Relaxed structures: R3m GeTe(11-20) on F-43m ZnTe(110)

1 cell of GeTe(11-20) on 1 of ZnTe(110), with [1-10-1] along [1-10]; the film is strained by +3.0% and −2.0% in the plane and +0.1% along its normal. The learned potential PET-MAD placed the film on the substrate, for up to three pairs of terminations. DFT then relaxed up to 6 Å on each side of the interface, with the rest of the substrate held and the rest of the film rigid, and the same atoms of each slab alone.

The strained slab of R3m GeTe(11-20) alone (11 Ge and 11 Te atoms), relaxed in r2SCAN+rVV10:
22
Lattice="4.303 0 0 0 6.0853 0 0 0 34.56" pbc="T T F"
Te 0.232 1.17 6.84
Ge 0.219 3.83 7.06
Ge 2.487 0.971 8.717
Te 2.342 4.166 8.874
Te 0.267 1.147 11.011
Ge 0.437 3.862 11.141
Ge 2.719 0.979 13.102
Te 2.43 4.154 13.105
Te 0.279 1.111 15.195
Ge 0.568 4.021 15.192
Ge 2.719 0.979 17.282
Te 2.43 4.154 17.285
Te 0.279 1.111 19.375
Ge 0.568 4.021 19.372
Ge 2.719 0.979 21.462
Te 2.43 4.154 21.465
Ge 0.458 3.877 23.446
Te 0.289 1.154 23.524
Te 2.375 4.196 25.759
Ge 2.505 0.994 25.936
Ge 0.258 3.898 27.566
Te 0.267 1.19 27.801
